Relaxed structures from a DFT study of the 180° domain wall on (10-10) in wurtzite Al0.574Mg0.213Ti0.213N

They can include metastable forms and reference structures, such as a clean host or a free molecule. Learned potentials proposed many of the starting structures, and made any amorphous part.

The alloy with the wall at one place (62 Al, 23 Mg, 108 N and 23 Ti atoms), relaxed in r2SCAN+rVV10:
216
Lattice="9.9673 0 0.0104 0 9.6431 -0.003 0.0256 1.6011 25.094" pbc="T T T"
N 2.717 2.283 0.912
N 2.586 5.433 0.902
Mg 4.858 5.577 0.878
N 7.556 5.564 0.893
N 7.717 8.739 0.929
Ti 4.705 2.267 0.969
Al 9.66 2.307 1.032
N 7.705 2.363 1.02
Mg 9.763 5.572 0.959
Al 4.663 8.74 0.967
Al 9.67 8.73 1.013
N 2.822 8.883 1.04
N 5.261 3.808 1.789
N 0.212 0.724 1.857
Al 2.132 0.682 1.851
N 5.3 0.68 1.923
Ti 7.227 0.673 1.904
N 0.276 3.795 1.933
Ti 2.183 3.92 1.868
Al 7.151 4.027 1.859
Al 7.187 7.124 1.86
Mg 2.188 7.198 1.919
N 0.163 7.266 1.942
N 5.294 7.259 1.901
N 2.737 0.841 3.638
N 7.745 4.064 3.639
N 7.766 0.613 3.681
Al 9.668 0.672 3.745
Al 9.617 3.945 3.727
N 7.695 7.142 3.7
Ti 4.734 7.151 3.749
Al 9.608 7.219 3.703
Al 4.64 0.69 3.755
N 2.625 3.975 3.772
Mg 4.725 3.962 3.753
N 2.88 7.027 3.838
Mg 7.151 2.35 4.622
N 0.256 5.558 4.597
Al 7.201 5.578 4.616
N 0.143 8.768 4.63
N 5.266 8.794 4.558
N 5.074 2.214 4.695
N 0.227 2.324 4.66
Ti 2.218 2.333 4.664
Al 2.184 5.575 4.701
Mg 2.191 8.736 4.721
Al 7.168 8.703 4.654
N 5.33 5.609 4.779
N 7.715 8.644 6.426
Al 9.6 8.737 6.437
Ti 4.678 2.323 6.529
Al 9.66 2.321 6.531
N 7.801 2.473 6.546
N 2.713 5.514 6.542
Al 4.649 5.615 6.526
N 7.811 5.595 6.475
Ti 9.74 5.569 6.496
N 2.648 2.331 6.592
Mg 4.693 8.759 6.556
N 2.668 8.779 6.67
N 0.3 7.154 7.28
N 0.166 0.705 7.391
N 5.213 0.887 7.404
N 5.268 4.023 7.449
Ti 7.25 3.966 7.443
Al 2.124 0.656 7.492
Mg 7.237 0.696 7.462
N 0.26 3.907 7.488
Al 2.167 3.96 7.474
N 5.241 7.024 7.517
Al 2.21 7.195 7.452
Al 7.117 7.202 7.471
N 7.698 7.25 9.207
N 2.513 0.749 9.321
Mg 4.603 0.686 9.303
N 7.767 3.85 9.278
N 2.733 3.939 9.292
Al 9.658 3.926 9.349
Ti 4.693 3.988 9.337
N 2.681 7.132 9.297
Al 4.647 7.174 9.292
Mg 9.682 7.158 9.286
Ti 9.722 0.706 9.355
N 7.817 0.727 9.483
N 5.274 8.668 10.145
Al 2.155 2.334 10.208
Al 7.211 2.324 10.217
Al 2.195 5.566 10.249
Mg 7.176 5.622 10.234
Al 2.176 8.749 10.24
Al 7.112 8.704 10.163
N 0.245 2.373 10.277
N 5.313 2.435 10.272
N 0.289 5.431 10.258
N 5.061 5.538 10.287
N 0.262 8.836 10.328
N 2.823 2.438 11.966
N 7.718 2.401 12.044
N 2.656 8.676 12.005
Al 9.631 2.342 12.107
Ti 4.718 2.362 12.095
N 2.695 5.548 12.102
Ti 9.704 5.523 12.12
Mg 4.683 8.691 12.058
N 7.715 8.703 12.055
Al 9.652 8.763 12.122
N 7.802 5.533 12.219
Al 4.603 5.583 12.151
N 0.28 3.89 12.891
Al 2.182 7.191 12.927
Mg 2.171 10.362 12.917
Al 2.208 3.929 12.972
N 5.244 3.966 12.972
Al 7.176 3.956 12.982
N 5.274 7.028 13.037
Al 7.15 7.138 13.017
N 0.223 7.186 13.008
Ti 7.347 10.35 12.978
N 5.371 10.454 13.045
N 9.917 10.391 13.07
N 2.441 3.779 14.778
N 7.264 3.774 14.835
N 2.266 7.263 14.815
Mg 0.371 3.903 14.948
Al 5.274 3.927 14.908
Al 5.386 7.097 14.901
Al 0.346 7.185 14.92
N 7.288 7.297 14.868
N 7.305 10.319 14.938
Al 0.321 10.355 14.922
Al 5.368 10.361 14.926
N 2.238 10.386 14.973
Al 2.891 2.324 15.748
N 4.919 5.515 15.698
Ti 2.83 8.771 15.75
N 4.823 2.276 15.828
Ti 7.804 2.304 15.85
Mg 2.853 5.5 15.773
Mg 7.774 5.557 15.788
N 9.856 5.65 15.844
Al 7.896 8.727 15.805
N 4.783 8.785 15.761
N 9.782 8.778 15.815
N 9.692 2.196 15.938
N 2.278 2.296 17.625
Mg 5.383 5.498 17.641
Al 0.309 8.761 17.638
N 2.229 8.822 17.62
Al 5.395 8.752 17.61
N 7.297 8.879 17.59
Al 0.358 2.256 17.698
Al 5.337 2.293 17.66
N 7.243 2.289 17.734
N 2.146 5.407 17.744
Ti 0.248 5.539 17.667
N 7.486 5.433 17.843
Al 2.822 3.904 18.542
N 5.014 7.25 18.478
N 9.69 7.221 18.49
N 4.697 3.766 18.588
Mg 2.961 7.084 18.611
Ti 7.669 7.144 18.618
Ti 2.826 10.334 18.557
N 4.765 10.347 18.574
Al 7.862 10.343 18.608
N 9.782 10.332 18.626
Al 7.87 3.842 18.659
N 9.765 3.77 18.661
N 7.226 3.736 20.423
N 2.318 3.831 20.41
Ti 5.305 3.847 20.405
Al 0.379 3.876 20.444
Al 0.325 10.276 20.439
N 2.261 10.3 20.443
Al 5.373 10.279 20.438
N 7.269 10.325 20.424
Mg 0.367 7.119 20.479
Mg 5.271 7.163 20.452
N 7.388 7.227 20.452
N 2.44 7.122 20.566
Al 7.845 2.234 21.316
N 9.785 2.252 21.35
N 4.725 5.341 21.278
Al 2.837 5.515 21.332
N 4.75 2.211 21.425
Ti 2.814 2.27 21.366
N 9.9 5.33 21.417
Mg 7.875 5.485 21.355
Al 2.916 8.663 21.407
Al 7.873 8.746 21.382
N 9.725 8.868 21.438
N 4.766 8.898 21.452
Ti 0.271 2.289 23.231
N 7.349 2.255 23.168
N 2.196 2.406 23.189
N 2.322 5.416 23.205
Al 0.383 5.522 23.162
Mg 5.307 5.531 23.197
Al 0.35 8.705 23.172
N 2.215 8.709 23.153
N 7.294 8.709 23.216
Al 5.379 8.791 23.205
Al 5.406 2.209 23.255
N 7.345 5.514 23.377
N 9.801 7.106 23.992
N 4.641 7.265 23.971
N 4.837 3.755 24.147
Al 2.903 3.898 24.094
Ti 7.762 3.942 24.149
Ti 2.799 7.139 24.078
Al 7.904 7.15 24.133
Al 7.768 10.273 24.125
N 9.758 3.926 24.203
Mg 2.858 10.323 24.157
N 5.013 10.339 24.197
N 9.772 10.326 24.164

The alloy with the wall at one place (62 Al, 23 Mg, 108 N and 23 Ti atoms), relaxed in r2SCAN+rVV10:
216
Lattice="9.9673 0 -0.0099 0 9.6431 -0.0043 -0.0255 1.5977 25.1007" pbc="T T T"
Al 4.656 2.297 0.945
N 2.698 2.464 0.864
N 7.71 2.469 0.934
N 2.649 8.595 0.873
N 7.65 8.583 0.882
Al 9.589 2.375 0.968
Al 4.655 5.548 1.007
N 7.705 5.5 0.959
N 2.763 5.558 1.046
Al 9.662 5.557 0.957
Mg 9.796 8.72 0.971
Al 4.565 8.77 0.993
N 5.072 0.703 1.744
Mg 2.217 0.712 1.844
Mg 7.127 0.714 1.84
Ti 2.192 3.947 1.833
Al 7.09 3.915 1.848
N 0.233 3.978 1.832
N 5.202 3.952 1.85
N 0.11 0.852 1.877
Al 2.133 7.126 1.862
N 5.197 7.146 1.905
Ti 7.157 7.147 1.861
N 0.26 6.995 1.975
Al 9.59 3.964 3.65
N 7.706 4.053 3.649
Mg 4.593 0.709 3.71
Ti 9.774 0.725 3.698
Al 4.734 3.935 3.699
N 2.804 4.004 3.703
N 2.745 7.124 3.728
Al 4.668 7.121 3.741
Al 9.632 7.093 3.728
N 2.532 0.583 3.806
N 7.729 7.106 3.754
N 7.781 0.619 3.868
N 0.041 2.397 4.502
N 5.355 2.439 4.552
Ti 2.207 5.515 4.638
Al 2.109 8.716 4.63
Mg 2.133 2.287 4.694
Ti 7.241 2.336 4.658
N 0.256 5.498 4.664
N 5.204 5.538 4.653
Al 7.119 5.537 4.655
N 0.227 8.594 4.705
N 5.294 8.607 4.654
Al 7.179 8.691 4.687
Mg 4.647 2.339 6.496
Mg 9.723 2.33 6.532
N 7.642 2.451 6.481
N 2.771 5.48 6.521
Al 4.71 5.477 6.505
N 7.709 5.513 6.476
Al 9.601 5.468 6.485
N 7.73 8.555 6.473
N 2.681 8.692 6.495
Ti 4.696 8.703 6.468
Al 9.585 8.685 6.476
N 2.547 2.291 6.656
N 5.173 0.543 7.311
Al 2.08 0.693 7.42
Mg 7.204 0.688 7.369
Al 7.104 3.937 7.43
N 0.257 7.074 7.411
Ti 2.196 7.106 7.426
Al 7.13 7.069 7.357
N 0.189 0.501 7.47
Al 2.116 3.858 7.474
N 0.263 4.093 7.513
N 5.252 4.053 7.49
N 5.213 7.053 7.469
Mg 4.664 0.727 9.238
Al 9.652 0.698 9.23
N 2.778 3.856 9.231
Al 9.606 3.942 9.236
N 7.708 7.049 9.236
N 2.748 7.245 9.242
N 2.579 0.61 9.271
Al 4.671 3.907 9.251
N 7.723 3.933 9.268
Ti 9.665 7.049 9.302
Al 4.665 7.077 9.275
N 7.753 0.715 9.419
N 0.251 2.323 9.99
Ti 2.168 2.284 10.12
N 5.284 2.411 10.096
Al 7.133 2.366 10.193
Mg 2.287 5.506 10.248
N 5.163 5.532 10.201
Al 7.103 5.452 10.16
N 5.326 8.608 10.199
Al 2.102 8.733 10.171
Ti 7.256 8.745 10.175
N 0.08 5.521 10.276
N 0.101 8.701 10.269
N 2.279 2.221 12.022
Mg 5.253 2.346 12.081
N 7.483 2.335 12.062
Mg 0.037 2.352 12.068
Al 5.238 5.497 12.099
N 7.198 5.518 12.075
N 2.251 8.683 12.056
Ti 5.19 8.726 12.116
Al 0.344 5.531 12.197
N 2.18 5.645 12.21
Al 0.3 8.714 12.182
N 7.179 8.805 12.158
Al 7.805 3.92 13.026
Al 2.784 7.111 13.027
N 4.727 7.108 13.019
Ti 7.732 7.095 13.033
N 9.655 7.155 13.048
N 4.57 10.258 12.96
Ti 2.673 10.36 12.995
Mg 2.737 3.938 13.086
N 4.801 4.021 13.076
N 9.665 4.075 13.107
N 9.758 10.214 13.089
Al 7.862 10.443 13.059
N 7.186 7.02 14.817
N 2.172 7.25 14.797
N 7.285 10.472 14.797
Ti 5.249 3.948 14.89
N 7.241 3.925 14.868
Al 0.319 3.959 14.88
Al 0.286 7.148 14.921
Al 5.273 7.07 14.875
Al 0.249 10.34 14.907
N 2.209 10.404 14.937
Mg 5.271 10.379 14.902
N 2.132 3.795 14.987
N 4.761 5.536 15.687
Al 7.746 2.322 15.754
N 9.666 2.315 15.778
Al 7.804 5.48 15.836
N 9.736 5.567 15.797
N 4.608 8.606 15.783
Ti 2.671 8.734 15.822
Mg 7.792 8.779 15.765
Al 2.765 2.37 15.875
N 4.645 2.384 15.929
Mg 2.723 5.495 15.853
N 9.882 8.746 15.857
N 7.208 2.313 17.644
N 7.269 5.434 17.568
Al 0.322 5.532 17.647
Ti 0.219 2.327 17.653
N 2.153 2.292 17.718
Al 5.255 2.376 17.685
Mg 5.241 5.485 17.677
Al 0.322 8.705 17.688
Ti 5.153 8.726 17.665
N 7.073 8.84 17.69
N 2.201 5.513 17.842
N 2.244 8.764 17.756
N 9.649 3.915 18.436
Al 7.727 3.987 18.569
Mg 7.724 7.076 18.603
N 9.82 7.134 18.559
N 4.616 7.251 18.57
Ti 7.68 10.339 18.603
N 9.668 10.287 18.634
Al 2.741 10.381 18.636
N 4.657 10.412 18.59
N 4.671 3.783 18.678
Al 2.805 3.931 18.684
Al 2.735 7.093 18.673
Mg 0.267 3.911 20.445
Al 5.273 3.966 20.445
N 7.19 4.039 20.369
N 7.096 10.258 20.439
N 2.252 10.36 20.448
N 2.288 3.869 20.467
Ti 0.191 7.127 20.465
N 2.171 7.149 20.506
Mg 5.312 7.098 20.487
Al 0.336 10.355 20.505
Ti 5.173 10.37 20.496
N 7.359 7.161 20.587
N 4.632 5.438 21.316
N 9.754 2.199 21.417
Al 2.774 2.346 21.393
Mg 7.698 2.376 21.43
Al 2.797 5.448 21.374
Al 7.761 5.541 21.353
N 9.669 5.599 21.443
Al 7.789 8.729 21.367
Al 2.716 8.751 21.39
N 4.615 8.831 21.443
N 9.699 8.798 21.381
N 4.743 2.314 21.464
Ti 0.258 2.312 23.231
N 2.217 2.292 23.239
N 2.167 5.423 23.157
Al 0.304 5.52 23.245
Mg 5.221 5.49 23.215
N 7.319 5.506 23.229
Al 0.308 8.759 23.225
N 2.166 8.833 23.15
N 7.214 8.827 23.186
Ti 5.246 8.796 23.287
Al 5.298 2.341 23.352
N 7.168 2.328 23.412
N 9.678 10.325 24.023
Al 2.799 3.936 24.081
N 9.683 3.957 24.144
Mg 2.725 7.127 24.094
Ti 7.652 7.113 24.112
N 9.676 7.165 24.13
Al 2.719 10.313 24.126
Al 7.784 10.39 24.147
N 4.67 3.836 24.188
Al 7.726 3.926 24.189
N 4.675 10.367 24.166
N 4.948 7.26 24.271

The alloy with the wall at one place (62 Al, 23 Mg, 108 N and 23 Ti atoms), relaxed in r2SCAN+rVV10:
216
Lattice="9.9673 0 0 0 9.6431 0 -0.0504 1.5866 25.1014" pbc="T T T"
Al 4.656 2.297 0.945
N 2.698 2.463 0.862
N 7.709 2.469 0.933
N 2.649 8.596 0.873
N 7.649 8.583 0.881
Al 9.589 2.375 0.976
Al 4.654 5.547 1.006
N 7.704 5.499 0.958
N 2.762 5.558 1.045
Al 9.661 5.557 0.966
Mg 9.795 8.722 0.98
Al 4.564 8.77 0.993
N 5.069 0.703 1.745
Mg 2.218 0.713 1.845
Mg 7.125 0.713 1.836
Ti 2.189 3.946 1.829
Al 7.088 3.915 1.847
N 0.231 3.977 1.833
N 0.111 0.854 1.878
N 5.199 3.952 1.851
Al 2.131 7.126 1.857
N 5.194 7.145 1.905
Ti 7.155 7.147 1.857
N 0.258 6.995 1.972
Mg 4.592 0.708 3.712
Ti 9.773 0.727 3.708
Al 4.729 3.935 3.7
N 2.799 4.002 3.7
Al 9.587 3.959 3.661
N 7.701 4.052 3.651
N 2.742 7.123 3.727
Al 4.665 7.12 3.742
Al 9.628 7.093 3.733
N 2.531 0.587 3.809
N 7.724 7.104 3.751
N 7.779 0.619 3.864
N 0.043 2.394 4.51
N 5.348 2.439 4.553
Ti 2.199 5.511 4.628
Al 2.109 8.716 4.622
Mg 2.135 2.289 4.703
Ti 7.23 2.333 4.653
N 0.25 5.497 4.656
N 5.194 5.538 4.659
Al 7.108 5.537 4.651
N 0.229 8.594 4.699
N 5.289 8.604 4.655
Al 7.173 8.692 4.678
Mg 4.662 2.343 6.514
N 7.625 2.443 6.477
N 2.756 5.466 6.519
Al 4.691 5.475 6.517
N 7.698 5.519 6.474
Al 9.579 5.459 6.485
N 7.734 8.554 6.459
N 2.688 8.694 6.498
Ti 4.702 8.703 6.475
Al 9.583 8.693 6.479
Mg 9.683 2.317 6.554
N 2.591 2.296 6.662
N 5.173 0.545 7.309
Al 7.139 7.078 7.346
Al 2.113 0.691 7.384
Mg 7.253 0.674 7.374
Al 2.102 3.859 7.433
Al 7.119 3.94 7.409
N 0.232 7.068 7.374
Ti 2.176 7.104 7.392
N 0.198 0.503 7.453
N 0.221 4.072 7.466
N 5.242 4.053 7.482
N 5.179 7.054 7.472
N 2.259 0.61 9.309
Al 0.294 0.704 9.296
Mg 5.179 0.696 9.286
Al 0.285 3.904 9.308
N 2.188 3.893 9.307
N 7.272 3.905 9.342
Al 5.318 3.966 9.325
Al 5.342 7.048 9.347
Ti 0.155 7.102 9.344
N 7.358 7.096 9.278
N 2.08 7.221 9.296
N 7.3 0.693 9.462
N 9.728 2.296 10.061
N 4.642 2.44 10.129
Ti 2.789 2.326 10.16
Al 7.866 2.338 10.227
Al 7.761 5.454 10.239
Al 2.784 8.722 10.218
Ti 7.728 8.782 10.248
Mg 2.823 5.517 10.292
N 4.888 5.535 10.266
N 9.689 5.497 10.296
N 4.687 8.557 10.257
N 9.696 8.764 10.317
N 2.293 2.225 12.02
Mg 5.338 2.348 12.044
N 2.229 8.693 12.04
Mg 0.186 2.349 12.08
N 7.442 2.334 12.07
Al 5.3 5.503 12.086
N 7.237 5.522 12.079
Ti 5.193 8.724 12.093
Al 0.34 5.526 12.176
N 2.158 5.656 12.162
Al 0.32 8.735 12.162
N 7.174 8.803 12.153
N 4.578 10.259 12.942
Al 7.821 3.909 13.043
Al 2.783 7.109 13.011
N 4.738 7.11 13.026
Ti 7.744 7.11 13.049
N 9.664 7.165 13.049
Ti 2.683 10.364 13
Mg 2.763 3.958 13.075
N 4.84 4.021 13.062
N 9.681 4.064 13.112
N 9.771 10.224 13.106
Al 7.875 10.452 13.071
N 7.194 7.024 14.828
N 2.182 7.248 14.788
N 7.294 10.474 14.804
Ti 5.263 3.948 14.883
N 7.256 3.924 14.875
Al 0.333 3.961 14.877
Al 0.296 7.149 14.913
Al 5.277 7.073 14.871
Al 0.26 10.341 14.911
N 2.219 10.406 14.941
Mg 5.277 10.379 14.891
N 2.148 3.8 14.976
N 4.772 5.535 15.684
Al 7.757 2.323 15.762
N 9.679 2.319 15.791
Al 7.815 5.483 15.839
N 9.747 5.569 15.804
N 4.613 8.61 15.784
Ti 2.677 8.732 15.819
Mg 7.801 8.781 15.771
Al 2.777 2.374 15.87
N 4.657 2.384 15.925
Mg 2.735 5.497 15.851
N 9.893 8.745 15.867
N 7.216 2.314 17.648
N 7.279 5.435 17.57
Al 0.33 5.534 17.645
Ti 0.229 2.329 17.654
N 2.162 2.296 17.715
Al 5.263 2.377 17.682
Mg 5.25 5.486 17.674
Al 0.331 8.705 17.688
Ti 5.159 8.729 17.664
N 7.08 8.842 17.694
N 2.209 5.515 17.84
N 2.252 8.765 17.756
N 9.657 3.918 18.446
Al 7.735 3.988 18.57
Mg 7.73 7.078 18.604
N 9.827 7.135 18.57
N 4.624 7.252 18.569
Ti 7.687 10.34 18.605
N 9.676 10.288 18.644
Al 2.748 10.383 18.634
N 4.663 10.414 18.59
N 4.679 3.784 18.676
Al 2.813 3.933 18.682
Al 2.743 7.095 18.671
Mg 0.272 3.913 20.445
Al 5.278 3.967 20.444
N 7.195 4.04 20.37
N 7.101 10.259 20.441
N 2.257 10.361 20.447
N 2.294 3.87 20.466
Ti 0.197 7.128 20.465
N 2.177 7.149 20.506
Mg 5.316 7.099 20.486
Al 0.341 10.355 20.504
Ti 5.178 10.372 20.495
N 7.364 7.162 20.588
N 4.637 5.439 21.316
N 9.758 2.2 21.427
Al 2.778 2.347 21.391
Mg 7.702 2.377 21.43
Al 2.802 5.449 21.372
Al 7.765 5.542 21.352
Al 7.793 8.73 21.367
Al 2.72 8.753 21.388
N 4.619 8.832 21.444
N 9.703 8.799 21.391
N 4.747 2.315 21.464
N 9.674 5.6 21.452
N 2.169 8.833 23.15
Ti 0.261 2.312 23.23
N 2.22 2.292 23.238
N 2.17 5.423 23.155
Al 0.307 5.52 23.244
Mg 5.223 5.491 23.214
N 7.322 5.506 23.228
Al 0.31 8.76 23.224
N 7.216 8.827 23.186
Ti 5.247 8.796 23.287
Al 5.3 2.341 23.351
N 7.17 2.328 23.412
N 9.68 10.325 24.032
Al 2.802 3.936 24.079
Mg 2.727 7.127 24.091
Ti 7.654 7.113 24.11
N 9.677 7.165 24.139
Al 2.721 10.314 24.125
Al 7.786 10.391 24.145
N 4.673 3.836 24.188
Al 7.727 3.926 24.187
N 9.684 3.957 24.154
N 4.676 10.368 24.167
N 4.948 7.26 24.271

The alloy with the wall at one place (62 Al, 23 Mg, 108 N and 23 Ti atoms), relaxed in r2SCAN+rVV10:
216
Lattice="9.9673 0 0 0 9.6431 0 -0.0504 1.5866 25.1014" pbc="T T T"
N 2.705 2.465 0.867
N 7.716 2.472 0.938
N 2.655 8.597 0.877
N 7.657 8.583 0.887
Al 4.662 2.298 0.95
Al 9.595 2.377 0.983
Al 4.66 5.549 1.011
N 7.712 5.501 0.962
N 2.768 5.56 1.05
Al 9.669 5.558 0.973
Mg 9.802 8.721 0.987
Al 4.571 8.771 0.998
N 5.078 0.704 1.748
Mg 2.22 0.714 1.848
Mg 7.133 0.715 1.844
Ti 2.196 3.948 1.836
N 0.238 3.98 1.838
N 0.113 0.853 1.881
Al 7.094 3.917 1.853
N 5.206 3.954 1.853
Al 2.137 7.128 1.866
N 5.201 7.147 1.907
Ti 7.162 7.148 1.865
N 0.264 6.996 1.982
Mg 4.595 0.712 3.713
Ti 9.772 0.728 3.712
Al 4.735 3.94 3.702
N 2.805 4.008 3.705
Al 9.59 3.967 3.666
N 7.707 4.058 3.655
N 2.746 7.128 3.732
Al 4.668 7.124 3.742
Al 9.633 7.097 3.745
N 2.534 0.587 3.809
N 7.731 7.11 3.758
N 7.781 0.622 3.873
N 0.041 2.399 4.506
N 5.353 2.444 4.554
Ti 2.204 5.518 4.641
Al 2.109 8.721 4.634
Mg 2.132 2.291 4.698
Ti 7.238 2.341 4.663
N 0.253 5.5 4.674
N 5.204 5.543 4.654
Al 7.119 5.541 4.663
N 0.227 8.599 4.71
N 5.293 8.608 4.654
Al 7.177 8.694 4.691
Mg 4.642 2.348 6.497
Mg 9.713 2.336 6.543
N 7.634 2.46 6.486
N 2.766 5.484 6.522
Al 4.706 5.488 6.503
N 7.704 5.52 6.486
Al 9.594 5.469 6.505
N 7.726 8.559 6.476
N 2.676 8.702 6.499
Ti 4.692 8.707 6.466
Al 9.578 8.694 6.49
N 2.542 2.298 6.659
N 5.174 0.548 7.297
Al 2.068 0.701 7.423
Mg 7.205 0.692 7.376
Al 7.097 3.944 7.441
N 0.248 7.081 7.416
Ti 2.191 7.112 7.427
Al 7.128 7.078 7.371
N 0.176 0.512 7.48
Al 2.108 3.864 7.478
N 0.253 4.091 7.526
N 5.243 4.065 7.487
N 5.208 7.059 7.475
Mg 4.652 0.724 9.212
N 2.758 3.871 9.24
Al 4.659 3.933 9.242
N 2.727 7.241 9.237
N 2.566 0.624 9.269
Al 9.647 0.707 9.255
N 7.706 3.933 9.282
Al 9.592 3.933 9.257
Al 4.655 7.068 9.28
N 7.715 7.07 9.253
Ti 9.667 7.076 9.309
N 7.737 0.716 9.425
N 0.247 2.323 10.049
Ti 2.165 2.293 10.131
N 5.238 2.416 10.065
Al 7.066 2.366 10.201
N 5.191 5.539 10.23
Al 7.089 5.454 10.197
N 5.304 8.609 10.209
Al 2.103 8.743 10.184
Ti 7.213 8.758 10.203
N 0.086 5.53 10.274
Mg 2.192 5.509 10.265
N 0.16 8.716 10.28
N 2.609 2.206 12.001
N 7.539 2.322 12.031
Mg 4.723 2.35 11.982
N 7.661 5.503 12.031
N 2.672 8.688 12.015
Ti 4.658 8.684 12.038
Mg 9.625 2.341 12.078
Al 4.616 5.529 12.072
Al 9.589 5.492 12.138
N 2.797 5.672 12.147
Al 9.636 8.743 12.135
N 7.722 8.809 12.101
Al 2.068 7.1 12.948
N 5.15 10.197 12.889
Al 7.181 3.888 12.975
Mg 2.184 3.963 13.011
N 5.229 4.038 12.999
N 0.092 7.136 12.993
N 5.297 7.117 12.985
Ti 7.244 7.105 13.004
N 0.296 10.227 13.049
Ti 2.207 10.348 13.001
Al 7.094 10.435 12.969
N 0.059 4.028 13.084
N 2.173 7.241 14.813
N 7.324 10.464 14.784
N 7.241 3.914 14.897
Al 0.349 3.95 14.9
Ti 5.237 3.951 14.901
N 7.273 7.015 14.868
Al 0.263 7.138 14.927
Al 5.331 7.079 14.91
Al 0.254 10.341 14.936
Mg 5.25 10.358 14.937
N 2.195 3.795 15.008
N 2.28 10.4 14.977
Al 7.772 2.314 15.737
N 4.778 5.544 15.68
N 9.692 2.311 15.793
Mg 2.747 5.508 15.842
Al 7.836 5.462 15.845
N 9.757 5.549 15.818
N 4.639 8.59 15.796
Ti 2.699 8.707 15.821
Mg 7.811 8.787 15.764
Al 2.808 2.368 15.892
N 4.681 2.377 15.942
N 9.884 8.749 15.863
N 7.239 2.302 17.645
N 7.285 5.423 17.575
Ti 0.244 2.323 17.664
N 2.175 2.289 17.729
Al 5.289 2.369 17.696
Al 0.349 5.526 17.654
Mg 5.258 5.48 17.683
Al 0.342 8.701 17.688
Ti 5.179 8.721 17.678
N 7.096 8.837 17.697
N 2.228 5.51 17.842
N 2.262 8.756 17.757
N 9.671 3.911 18.453
Al 7.747 3.979 18.575
Mg 7.743 7.068 18.603
N 9.84 7.13 18.567
N 4.637 7.246 18.578
Ti 7.704 10.334 18.61
N 9.693 10.282 18.648
Al 2.759 10.373 18.64
N 4.676 10.407 18.596
N 4.693 3.777 18.682
Al 2.827 3.927 18.688
Al 2.754 7.09 18.678
N 7.208 4.034 20.375
N 7.112 10.255 20.445
Mg 0.285 3.909 20.453
N 2.306 3.866 20.471
Al 5.29 3.962 20.451
Ti 0.205 7.124 20.468
N 2.186 7.146 20.51
Mg 5.331 7.095 20.494
Al 0.354 10.35 20.511
N 2.269 10.355 20.452
Ti 5.19 10.367 20.503
N 7.379 7.158 20.589
N 4.648 5.435 21.32
N 9.77 2.195 21.431
Al 2.789 2.343 21.397
Mg 7.714 2.372 21.437
Al 2.813 5.446 21.378
Al 7.776 5.538 21.357
Al 2.731 8.748 21.395
Al 7.804 8.725 21.372
N 4.631 8.828 21.448
N 9.714 8.794 21.395
N 4.758 2.311 21.469
N 9.685 5.598 21.456
Ti 0.27 2.31 23.236
N 2.229 2.29 23.242
N 2.179 5.421 23.159
Al 0.316 5.519 23.25
Mg 5.232 5.489 23.22
N 7.331 5.505 23.231
Al 0.32 8.757 23.23
N 2.178 8.831 23.154
N 7.225 8.825 23.19
Ti 5.257 8.794 23.293
Al 5.309 2.339 23.358
N 7.18 2.326 23.417
N 9.689 10.323 24.037
Al 2.81 3.935 24.085
Mg 2.734 7.125 24.098
Ti 7.664 7.111 24.116
N 9.687 7.164 24.145
Al 2.729 10.312 24.13
N 4.68 3.835 24.192
Al 7.735 3.925 24.193
N 9.693 3.956 24.159
N 4.684 10.366 24.171
Al 7.794 10.389 24.152
N 4.955 7.259 24.275
